Relaxed structures: C2/c BiO2(001) on I4/mmm CaO2(001)

2 cells of BiO2(001) on 6 of CaO2(001), with [1-10] along [100]; the film is strained by +4.6% and −3.8% in the plane and +0.6% along its normal. The learned potential PET-MAD placed the film on the substrate, for up to three pairs of terminations. DFT then relaxed up to 6 Å on each side of the interface, with the rest of the substrate held and the rest of the film rigid, and the same atoms of each slab alone.

The interface (32 Bi, 36 Ca and 136 O atoms), relaxed in r2SCAN+rVV10:
204
Lattice="-6.5462 0 0 -3.2731 -9.8194 0 0 0 56" pbc="T T F"
O -6.549 -6.555 6.901
O -3.276 -6.555 6.901
O -6.549 -3.282 6.901
O -3.276 -3.282 6.901
O -3.276 -0.009 6.901
O -0.003 -0.009 6.901
Ca -8.185 -8.19 7.723
Ca -4.912 -8.19 7.723
Ca -4.912 -4.917 7.723
Ca -1.639 -4.917 7.723
Ca -4.912 -1.644 7.723
Ca -1.639 -1.644 7.723
O -6.546 -6.552 8.409
O -3.273 -6.552 8.409
O -6.546 -3.279 8.409
O -3.273 -3.279 8.409
O -6.546 -0.006 8.409
O -3.273 -0.006 8.409
O -8.197 -8.178 10.262
O -4.924 -8.178 10.262
O -4.924 -4.905 10.262
O -1.651 -4.905 10.262
O -4.924 -1.632 10.262
O -1.651 -1.632 10.262
Ca -6.556 -6.545 11.024
Ca -3.283 -6.545 11.024
Ca -6.556 -3.272 11.024
Ca -3.283 -3.272 11.024
Ca -3.283 0.001 11.024
Ca -0.01 0.001 11.024
O -8.183 -8.183 11.76
O -4.91 -8.183 11.76
O -4.91 -4.91 11.76
O -1.637 -4.91 11.76
O -4.91 -1.637 11.76
O -1.637 -1.637 11.76
O -6.546 -6.546 13.573
O -3.273 -6.546 13.573
O -6.546 -3.273 13.573
O -3.273 -3.273 13.573
O -3.273 0 13.573
O 0 0 13.573
Ca -8.183 -8.183 14.325
Ca -4.91 -8.183 14.325
Ca -4.91 -4.91 14.325
Ca -1.637 -4.91 14.325
Ca -4.91 -1.637 14.325
Ca -1.637 -1.637 14.325
O -6.546 -6.546 15.077
O -3.273 -6.546 15.077
O -6.546 -3.273 15.077
O -3.273 -3.273 15.077
O -3.273 0 15.077
O 0 0 15.077
O -8.183 -8.183 16.89
O -4.91 -8.183 16.89
O -4.91 -4.91 16.89
O -1.637 -4.91 16.89
O -4.91 -1.637 16.89
O -1.637 -1.637 16.89
Ca -6.546 -6.546 17.642
Ca -3.273 -6.546 17.642
Ca -6.546 -3.273 17.642
Ca -3.273 -3.273 17.642
Ca -3.273 0 17.642
Ca 0 0 17.642
O -8.183 -8.183 18.393
O -4.91 -8.183 18.393
O -4.91 -4.91 18.393
O -1.637 -4.91 18.393
O -4.91 -1.637 18.393
O -1.637 -1.637 18.393
O -6.546 -6.546 20.207
O -3.273 -6.546 20.207
O -6.546 -3.273 20.207
O -3.273 -3.273 20.207
O -3.273 0 20.207
O 0 0 20.207
Ca -8.173 -8.18 20.846
Ca -4.902 -4.902 20.902
Ca -8.151 -4.897 20.966
Ca -4.891 -1.619 21.038
Ca -1.62 -1.613 20.964
Ca -4.914 -8.179 21.057
O -9.779 -9.784 21.699
O -6.573 -9.781 21.704
O -6.526 -6.528 21.706
O -3.198 -6.512 21.691
O -6.515 -3.273 21.691
O -3.235 -3.289 21.701
O -4.643 -8.421 23.439
O -4.913 -1.69 23.497
O -1.642 -1.749 23.516
O -5.115 -5.001 23.567
O -1.707 -4.984 23.64
O -8 -8.307 23.908
Ca -3.465 -6.513 24.012
Ca -6.548 -3.275 24.105
Ca -3.278 -3.283 24.294
Ca -3.096 -0.093 24.281
Ca -6.479 -0.083 24.457
Ca -6.678 -6.44 24.673
O -5.018 -8.064 24.838
O -4.888 -4.849 25.05
O -1.55 -1.683 25.014
O -4.805 -1.641 24.989
O -1.619 -4.7 25.119
O -8.612 -7.869 25.174
O -6.446 -9.578 26.671
O -6.355 -0.076 26.893
O -6.967 -6.722 27.08
Bi -8.074 -8.495 27.25
O -3.296 -7.457 27.927
Bi -4.673 -9.324 28.171
Bi -7.025 -5.007 28.261
O -2.619 -4.581 28.458
O -7.7 -9.043 29.228
O -5.364 -6.046 29.528
O -6.843 -1.098 29.486
Bi -3.324 -6.105 29.629
O -2.882 -1.549 29.559
O -7.792 -6.277 29.843
Bi -4.831 -1.166 29.917
O -5.437 -3.113 30.532
O -3.801 -8.011 30.576
Bi -1.508 -2.377 31.038
Bi -6.388 -7.339 31.114
O -3.291 -5.064 31.51
O -4.906 -0.255 31.75
O -1.497 -0.51 32.127
O -6.381 -5.454 32.213
Bi -3.228 -8.831 32.41
Bi -4.857 -3.963 32.379
O -3.343 -2.433 32.495
O -8.253 -7.365 32.562
O -4.847 -7.724 33.145
O -6.484 -2.814 33.145
Bi -8.189 -5.484 33.644
Bi -3.279 -0.575 33.644
O -9.234 -9.722 34.22
O -4.324 -4.812 34.22
Bi -4.862 -6.755 35.033
O -6.896 -6.635 34.963
Bi -6.499 -1.846 35.033
O -1.987 -1.726 34.963
O -2.828 -6.88 35.099
O -4.465 -1.971 35.099
O -5.389 -8.701 35.839
O -7.026 -3.791 35.839
Bi -8.087 -8.024 36.425
Bi -3.178 -3.114 36.425
O -4.875 -5.776 36.915
O -6.512 -0.866 36.915
O -8.027 -6.145 37.523
O -3.118 -1.236 37.523
Bi -4.863 -9.561 37.686
Bi -6.5 -4.651 37.686
O -3.346 -8.055 37.836
O -4.983 -3.146 37.836
O -6.485 -8.426 38.451
O -1.575 -3.516 38.451
Bi -3.28 -6.186 38.95
Bi -4.917 -1.276 38.95
O -5.962 -5.514 39.526
O -1.052 -0.604 39.526
Bi -6.5 -7.457 40.34
O -8.534 -7.337 40.269
Bi -1.59 -2.548 40.34
O -3.624 -2.428 40.269
O -4.466 -7.582 40.405
O -6.102 -2.673 40.405
O -7.027 -9.403 41.145
O -2.117 -4.493 41.145
Bi -3.179 -8.726 41.731
Bi -4.815 -3.816 41.731
O -6.513 -6.478 42.222
O -1.603 -1.568 42.222
O -3.101 -6.851 42.809
Bi -8.134 -5.37 42.936
O -4.771 -1.947 42.886
Bi -3.238 -0.42 43
O -4.944 -8.776 43.221
O -6.627 -3.855 43.28
O -3.231 -4.266 43.771
O -8.003 -9.083 43.928
Bi -4.902 -6.874 44.207
Bi -6.582 -1.941 44.267
O -7.606 -6.106 44.797
O -2.645 -1.325 44.838
Bi -3.251 -3.237 45.541
O -3.502 -7.817 45.578
Bi -7.972 -7.996 45.805
O -5.255 -2.858 45.751
O -5.933 -7.981 45.952
O -1.264 -3.26 46.121
Bi -6.428 -4.909 46.706
O -3.831 -4.871 46.777
O -8.626 -9.54 46.956
Bi -4.228 -9.128 47.145
O -7.961 -6.468 47.4
O -3.976 -7.643 48.522
Bi -3.122 -5.791 48.571
O -6.217 -4.327 48.831
O -5.528 -5.49 49.074

The strained slab of C2/c BiO2(001) alone (32 Bi and 64 O atoms), relaxed in r2SCAN+rVV10:
96
Lattice="-6.5462 0 0 -3.2731 -9.8194 0 0 0 35.84" pbc="T T F"
O -6.229 -9.196 6.676
O -9.439 -9.737 6.844
O -7.292 -6.475 6.962
Bi -7.965 -8.377 7.307
O -3.287 -7.412 8.013
Bi -4.535 -9.261 8.152
Bi -7.102 -4.957 8.361
O -2.663 -4.487 8.665
O -7.65 -9.028 9.255
O -5.406 -6.096 9.537
O -6.781 -1.131 9.487
O -2.859 -1.528 9.621
Bi -3.366 -6.095 9.717
O -7.828 -6.308 9.883
Bi -4.799 -1.156 9.969
O -3.813 -8.024 10.632
O -5.415 -3.111 10.602
Bi -1.5 -2.369 11.087
Bi -6.414 -7.351 11.161
O -3.323 -5.114 11.613
O -4.902 -0.235 11.798
O -1.495 -0.511 12.18
O -6.401 -5.449 12.253
Bi -4.869 -3.961 12.444
Bi -3.238 -8.83 12.469
O -8.262 -7.37 12.626
O -3.337 -2.438 12.554
O -4.858 -7.727 13.204
O -6.495 -2.817 13.204
Bi -8.2 -5.487 13.703
Bi -3.29 -0.578 13.703
O -9.245 -9.725 14.279
O -4.335 -4.815 14.279
O -6.907 -6.638 15.022
O -1.998 -1.729 15.022
Bi -4.873 -6.759 15.092
Bi -6.51 -1.849 15.092
O -2.839 -6.884 15.158
O -4.476 -1.974 15.158
O -5.4 -8.704 15.898
O -7.037 -3.794 15.898
Bi -8.098 -8.027 16.484
Bi -3.189 -3.117 16.484
O -4.886 -5.779 16.974
O -6.523 -0.869 16.974
O -8.038 -6.149 17.583
O -3.129 -1.239 17.583
Bi -4.874 -9.564 17.745
Bi -6.511 -4.654 17.745
O -3.357 -8.058 17.895
O -4.994 -3.149 17.895
O -6.496 -8.429 18.51
O -1.586 -3.519 18.51
Bi -3.291 -6.189 19.01
Bi -4.928 -1.28 19.01
O -5.973 -5.517 19.586
O -1.063 -0.607 19.586
O -8.545 -7.34 20.329
O -3.635 -2.431 20.329
Bi -6.511 -7.461 20.399
Bi -1.601 -2.551 20.399
O -4.477 -7.586 20.464
O -6.113 -2.676 20.464
O -7.038 -9.406 21.205
O -2.128 -4.496 21.205
Bi -3.19 -8.729 21.791
Bi -4.826 -3.819 21.791
O -6.524 -6.481 22.281
O -1.614 -1.571 22.281
O -3.112 -6.854 22.868
O -4.782 -1.95 22.946
Bi -8.145 -5.373 22.995
Bi -3.249 -0.423 23.059
O -4.955 -8.779 23.28
O -6.638 -3.858 23.339
O -3.242 -4.269 23.83
O -8.014 -9.086 23.987
Bi -4.913 -6.878 24.266
Bi -6.593 -1.944 24.326
O -7.617 -6.109 24.857
O -2.656 -1.328 24.897
O -3.513 -7.821 25.637
Bi -3.262 -3.24 25.6
O -5.266 -2.861 25.81
Bi -7.983 -8 25.865
O -5.944 -7.985 26.011
O -1.275 -3.263 26.18
Bi -6.44 -4.912 26.766
O -3.842 -4.874 26.836
O -8.637 -9.544 27.015
Bi -4.239 -9.131 27.204
O -7.972 -6.471 27.459
O -3.987 -7.646 28.581
Bi -3.133 -5.794 28.631
O -6.228 -4.33 28.891
O -5.539 -5.494 29.133

The interface (32 Bi, 36 Ca and 136 O atoms), relaxed in r2SCAN+rVV10:
204
Lattice="-6.5462 0 0 -3.2731 -9.8194 0 0 0 56" pbc="T T F"
O -6.549 -6.555 7.191
O -3.276 -6.555 7.191
O -6.549 -3.282 7.191
O -3.276 -3.282 7.191
O -3.276 -0.009 7.191
O -0.003 -0.009 7.191
Ca -8.185 -8.19 8.013
Ca -4.912 -8.19 8.013
Ca -4.912 -4.917 8.013
Ca -1.639 -4.917 8.013
Ca -4.912 -1.644 8.013
Ca -1.639 -1.644 8.013
O -6.546 -6.552 8.7
O -3.273 -6.552 8.7
O -6.546 -3.279 8.7
O -3.273 -3.279 8.7
O -6.546 -0.006 8.7
O -3.273 -0.006 8.7
O -8.197 -8.178 10.553
O -4.924 -8.178 10.553
O -4.924 -4.905 10.553
O -1.651 -4.905 10.553
O -4.924 -1.632 10.553
O -1.651 -1.632 10.553
Ca -6.556 -6.545 11.314
Ca -3.283 -6.545 11.314
Ca -6.556 -3.272 11.314
Ca -3.283 -3.272 11.314
Ca -3.283 0.001 11.314
Ca -0.01 0.001 11.314
O -8.183 -8.183 12.05
O -4.91 -8.183 12.05
O -4.91 -4.91 12.05
O -1.637 -4.91 12.05
O -4.91 -1.637 12.05
O -1.637 -1.637 12.05
O -6.546 -6.546 13.864
O -3.273 -6.546 13.864
O -6.546 -3.273 13.864
O -3.273 -3.273 13.864
O -3.273 0 13.864
O 0 0 13.864
Ca -8.183 -8.183 14.615
Ca -4.91 -8.183 14.615
Ca -4.91 -4.91 14.615
Ca -1.637 -4.91 14.615
Ca -4.91 -1.637 14.615
Ca -1.637 -1.637 14.615
O -6.546 -6.546 15.367
O -3.273 -6.546 15.367
O -6.546 -3.273 15.367
O -3.273 -3.273 15.367
O -3.273 0 15.367
O 0 0 15.367
O -8.183 -8.183 17.18
O -4.91 -8.183 17.18
O -4.91 -4.91 17.18
O -1.637 -4.91 17.18
O -4.91 -1.637 17.18
O -1.637 -1.637 17.18
Ca -6.546 -6.546 17.932
Ca -3.273 -6.546 17.932
Ca -6.546 -3.273 17.932
Ca -3.273 -3.273 17.932
Ca -3.273 0 17.932
Ca 0 0 17.932
O -8.183 -8.183 18.684
O -4.91 -8.183 18.684
O -4.91 -4.91 18.684
O -1.637 -4.91 18.684
O -4.91 -1.637 18.684
O -1.637 -1.637 18.684
O -6.546 -6.546 20.497
O -3.273 -6.546 20.497
O -6.546 -3.273 20.497
O -3.273 -3.273 20.497
O -3.273 0 20.497
O 0 0 20.497
Ca -4.88 -4.938 21.126
Ca -8.192 -8.202 21.281
Ca -8.182 -4.94 21.3
Ca -4.905 -1.62 21.294
Ca -1.642 -1.624 21.264
Ca -4.906 -8.225 21.408
O -3.276 -6.56 21.995
O -6.5 -6.541 21.985
O -6.474 -3.349 21.979
O -3.273 -3.323 21.975
O -6.537 -0.023 21.989
O -3.3 -0.024 21.986
O -1.457 -1.732 23.74
O -1.686 -4.884 23.834
O -4.995 -1.646 23.798
O -5.331 -8.63 23.954
O -8.551 -7.931 23.954
O -4.885 -5.027 24.052
Ca -6.628 -6.683 24.311
Ca -3.26 -3.14 24.297
Ca -6.488 -3.34 24.414
Ca -3.289 -9.759 24.654
O -4.92 -7.965 25.188
Ca -3.231 -6.371 25.238
O -1.661 -1.736 25.177
O -4.81 -1.516 25.226
O -8.109 -8.177 25.343
O -7.971 -4.886 25.295
O -4.742 -4.503 25.451
Ca -6.325 -9.698 26.124
O -0.625 -0.016 26.927
O -3.88 -6.592 27.402
Bi -1.023 -2.208 27.8
O -3.088 -1.674 27.797
O -1.952 -4.423 27.998
Bi -4.249 -4.66 28.172
O -6.115 -8.728 28.323
Bi -3.93 -8.487 28.508
O -5.37 -0.4 29.444
O -6.643 -3.266 29.503
O -5.872 -5.878 29.562
O -1.289 -0.891 29.65
Bi -3.352 -0.473 29.604
Bi -7.776 -5.138 29.856
O -3.386 -5.076 30.034
O -8.434 -7.086 30.559
O -3.773 -2.317 30.622
Bi -6.238 -1.64 31.092
Bi -4.515 -6.505 31.301
O -6.429 -9.179 31.443
O -7.935 -4.216 31.733
O -9.557 -9.409 32.153
O -4.627 -4.598 32.303
Bi -7.947 -8.032 32.368
Bi -3.072 -3.09 32.435
O -6.438 -6.531 32.6
O -1.584 -1.584 32.583
O -3.053 -6.867 33.182
O -4.689 -1.957 33.182
Bi -4.758 -9.537 33.682
Bi -6.394 -4.627 33.682
O -7.439 -8.864 34.257
O -2.53 -3.954 34.257
O -5.102 -5.778 35.001
O -6.738 -0.868 35.001
O -7.58 -6.023 35.136
Bi -3.068 -5.898 35.071
O -2.67 -1.113 35.136
Bi -4.704 -0.989 35.071
O -3.595 -7.843 35.877
O -5.231 -2.934 35.877
Bi -6.293 -7.166 36.463
Bi -1.383 -2.257 36.463
O -3.081 -4.918 36.953
O -4.717 -0.009 36.953
O -6.233 -5.288 37.561
O -1.323 -0.378 37.561
Bi -3.069 -8.703 37.724
Bi -4.705 -3.794 37.724
O -8.098 -7.198 37.874
O -3.188 -2.288 37.874
O -4.69 -7.569 38.489
O -6.327 -2.659 38.489
Bi -8.032 -5.329 38.988
Bi -3.122 -0.419 38.988
O -9.077 -9.566 39.564
O -4.168 -4.656 39.564
O -6.74 -6.48 40.307
O -1.83 -1.57 40.307
O -2.671 -6.725 40.443
Bi -4.706 -6.6 40.377
O -4.308 -1.815 40.443
Bi -6.342 -1.69 40.377
O -5.233 -8.545 41.183
O -6.869 -3.635 41.183
Bi -7.931 -7.868 41.769
Bi -3.021 -2.958 41.769
O -4.719 -5.62 42.259
O -6.355 -0.711 42.259
O -2.883 -1.101 42.893
Bi -4.684 -9.432 42.987
O -7.734 -6.051 42.956
Bi -6.284 -4.439 43.034
O -3.15 -7.899 43.243
O -4.782 -2.982 43.192
O -6.338 -8.414 43.871
O -1.418 -3.439 43.877
Bi -2.971 -5.986 44.36
Bi -4.856 -1.041 44.37
O -5.607 -5.316 44.885
O -0.963 -0.381 44.938
Bi -6.252 -7.205 45.497
O -5.954 -2.529 45.699
O -3.505 -2.077 45.654
O -4.12 -7.356 45.777
O -8.162 -6.777 45.847
Bi -1.45 -2.435 45.808
O -8.428 -9.669 46.451
O -2.217 -4.02 46.824
Bi -3.868 -9.111 46.985
Bi -4.381 -3.493 47.086
O -5.951 -8.379 47.251
O -1.419 -1.141 47.487
Bi -7.535 -9.777 48.428
O -4.501 -2.016 48.497
O -9.48 -8.821 48.767

The strained slab of C2/c BiO2(001) alone (32 Bi and 64 O atoms), relaxed in r2SCAN+rVV10:
96
Lattice="-6.5462 0 0 -3.2731 -9.8194 0 0 0 35.84" pbc="T T F"
O -4.73 -3.698 6.917
Bi -6.723 -2.801 7.199
O -6.594 -0.723 7.153
O -3.17 -1.453 8.16
Bi -3.408 -9.041 8.533
O -1.803 -3.972 8.491
Bi -3.878 -3.312 8.706
O -5.554 -8.444 8.851
O -5.876 -2.836 9.172
O -6.169 -5.681 9.76
O -3.639 -5.164 9.806
Bi -3.086 -0.207 9.83
O -1.045 -0.627 9.974
O -5.129 -0.1 9.982
Bi -8.087 -5.307 10.093
O -8.692 -7.197 10.73
O -3.553 -2.299 10.712
Bi -4.82 -6.5 11.232
Bi -6.202 -1.637 11.252
O -6.35 -9.025 11.74
O -1.437 -4.096 11.743
O -9.54 -9.516 12.444
O -4.639 -4.591 12.372
Bi -8.044 -8.062 12.588
Bi -3.092 -3.086 12.635
O -6.602 -6.445 12.674
O -1.622 -1.589 12.75
O -3.062 -6.879 13.355
O -4.698 -1.97 13.355
Bi -4.767 -9.549 13.854
Bi -6.403 -4.64 13.854
O -7.449 -8.877 14.43
O -2.539 -3.967 14.43
Bi -3.077 -5.911 15.244
O -5.111 -5.791 15.174
Bi -4.714 -1.001 15.244
O -6.748 -0.881 15.174
O -7.589 -6.036 15.309
O -2.679 -1.126 15.309
O -3.604 -7.856 16.05
O -5.24 -2.946 16.05
Bi -6.302 -7.179 16.636
Bi -1.392 -2.269 16.636
O -3.09 -4.931 17.126
O -4.726 -0.022 17.126
O -6.242 -5.301 17.734
O -1.332 -0.391 17.734
Bi -3.078 -8.716 17.897
Bi -4.715 -3.807 17.897
O -8.107 -7.211 18.047
O -3.197 -2.301 18.047
O -4.699 -7.581 18.662
O -6.336 -2.672 18.662
Bi -8.041 -5.342 19.161
Bi -3.131 -0.432 19.161
O -9.086 -9.579 19.737
O -4.177 -4.669 19.737
O -6.749 -6.493 20.48
O -1.839 -1.583 20.48
O -2.68 -6.738 20.616
Bi -4.715 -6.613 20.55
O -4.317 -1.828 20.616
Bi -6.351 -1.703 20.55
O -5.242 -8.558 21.356
O -6.878 -3.648 21.356
Bi -7.94 -7.881 21.942
Bi -3.03 -2.971 21.942
O -4.728 -5.633 22.432
O -6.364 -0.724 22.432
O -7.743 -6.064 23.129
O -2.892 -1.114 23.066
Bi -4.693 -9.445 23.16
Bi -6.293 -4.451 23.206
O -3.159 -7.912 23.416
O -4.791 -2.994 23.365
O -6.348 -8.426 24.044
O -1.427 -3.452 24.05
Bi -2.98 -5.999 24.533
Bi -4.865 -1.054 24.543
O -5.616 -5.328 25.058
O -0.972 -0.394 25.111
Bi -6.261 -7.218 25.67
O -3.514 -2.09 25.827
O -5.963 -2.542 25.872
O -4.129 -7.369 25.95
O -8.171 -6.79 26.02
Bi -1.459 -2.448 25.981
O -8.438 -9.682 26.624
O -2.226 -4.032 26.997
Bi -3.877 -9.123 27.158
Bi -4.39 -3.506 27.259
O -5.96 -8.392 27.424
O -1.428 -1.154 27.66
Bi -7.544 -9.79 28.601
O -4.51 -2.029 28.67
O -9.489 -8.834 28.94
